Relaxed structures: ScZr8

Films of ScZr8 with (10-10) faces were cut to different thicknesses. Each has the bulk's composition, and bare surfaces. Indices refer to the conventional cell of the ordered crystal (P6/mmm). On the hexagonal axes of the simpler crystal in which Sc and Zr aren't told apart, (10-10) is of the type {11-20}. The in-plane lattice was held at the bulk's, and all atoms relaxed.

The (10-10) surface of ScZr8 (P6/mmm), 7.4 Å film, relaxed in r2SCAN:
9
Lattice="8.7084 0 0 0 3.1637 0 0 0 17.9941" pbc="T T F"
Zr 2.893 1.582 6.521
Zr 5.816 1.582 6.521
Zr 0 0 6.602
Sc 4.354 0 8.997
Zr 1.432 1.582 8.997
Zr 7.276 1.582 8.997
Zr 0 0 11.392
Zr 2.893 1.582 11.473
Zr 5.816 1.582 11.473

The (10-10) surface of ScZr8 (P6/mmm), 7.4 Å film, relaxed in PBEsol:
9
Lattice="8.594 0 0 0 3.1202 0 0 0 17.9941" pbc="T T F"
Zr 0 0 6.625
Zr 2.854 1.56 6.557
Zr 5.74 1.56 6.557
Sc 4.297 0 8.997
Zr 1.418 1.56 8.997
Zr 7.176 1.56 8.997
Zr 0 0 11.369
Zr 2.854 1.56 11.437
Zr 5.74 1.56 11.437

The (10-10) surface of ScZr8 (P6/mmm), 14.9 Å film, relaxed in r2SCAN:
18
Lattice="8.7084 0 0 0 3.1637 0 0 0 25.4416" pbc="T T F"
Zr 2.904 1.582 6.454
Zr 5.804 1.582 6.454
Zr 0 0 6.586
Sc 4.354 0 8.862
Zr 1.429 1.582 8.914
Zr 7.279 1.582 8.914
Zr 0 0 11.492
Zr 2.919 1.582 11.495
Zr 5.79 1.582 11.495
Zr 4.354 0 13.949
Zr 1.435 1.582 13.947
Zr 7.273 1.582 13.947
Zr 2.925 1.582 16.527
Zr 5.783 1.582 16.527
Sc 0 0 16.58
Zr 4.354 0 18.856
Zr 1.45 1.582 18.988
Zr 7.258 1.582 18.988

The (10-10) surface of ScZr8 (P6/mmm), 14.9 Å film, relaxed in PBEsol:
18
Lattice="8.594 0 0 0 3.1202 0 0 0 25.4416" pbc="T T F"
Zr 2.861 1.56 6.536
Zr 5.733 1.56 6.536
Zr 0 0 6.657
Sc 4.297 0 8.908
Zr 1.413 1.56 8.964
Zr 7.181 1.56 8.964
Zr 0 0 11.511
Zr 2.874 1.56 11.504
Zr 5.72 1.56 11.504
Zr 4.297 0 13.931
Zr 1.423 1.56 13.938
Zr 7.171 1.56 13.938
Sc 0 0 16.533
Zr 2.884 1.56 16.478
Zr 5.71 1.56 16.478
Zr 4.297 0 18.785
Zr 1.436 1.56 18.906
Zr 7.158 1.56 18.906

The (10-10) surface of ScZr8 (P6/mmm), 22.3 Å film, relaxed in r2SCAN:
27
Lattice="8.7084 0 0 0 3.1637 0 0 0 32.889" pbc="T T F"
Zr 2.901 1.582 6.4
Zr 5.808 1.582 6.4
Zr 0 0 6.556
Sc 4.354 0 8.816
Zr 1.438 1.582 8.872
Zr 7.271 1.582 8.872
Zr 0 0 11.438
Zr 2.912 1.582 11.438
Zr 5.796 1.582 11.438
Zr 4.354 0 13.923
Zr 1.458 1.582 13.908
Zr 7.251 1.582 13.908
Sc 0 0 16.445
Zr 2.928 1.582 16.445
Zr 5.781 1.582 16.445
Zr 4.354 0 18.966
Zr 1.458 1.582 18.981
Zr 7.251 1.582 18.981
Zr 0 0 21.451
Zr 2.912 1.582 21.451
Zr 5.796 1.582 21.451
Zr 1.438 1.582 24.017
Zr 7.271 1.582 24.017
Sc 4.354 0 24.073
Zr 0 0 26.333
Zr 2.901 1.582 26.489
Zr 5.808 1.582 26.489

The (10-10) surface of ScZr8 (P6/mmm), 22.3 Å film, relaxed in PBEsol:
27
Lattice="8.594 0 0 0 3.1202 0 0 0 32.889" pbc="T T F"
Zr 2.858 1.56 6.535
Zr 5.736 1.56 6.535
Zr 0 0 6.675
Sc 4.297 0 8.914
Zr 1.421 1.56 8.971
Zr 7.173 1.56 8.971
Zr 0 0 11.506
Zr 2.868 1.56 11.5
Zr 5.726 1.56 11.5
Zr 1.437 1.56 13.947
Zr 7.157 1.56 13.947
Zr 4.297 0 13.952
Sc 0 0 16.445
Zr 2.889 1.56 16.445
Zr 5.705 1.56 16.445
Zr 4.297 0 18.937
Zr 1.437 1.56 18.942
Zr 7.157 1.56 18.942
Zr 0 0 21.383
Zr 2.868 1.56 21.389
Zr 5.726 1.56 21.389
Zr 1.421 1.56 23.918
Zr 7.173 1.56 23.918
Sc 4.297 0 23.975
Zr 0 0 26.215
Zr 2.858 1.56 26.354
Zr 5.736 1.56 26.354
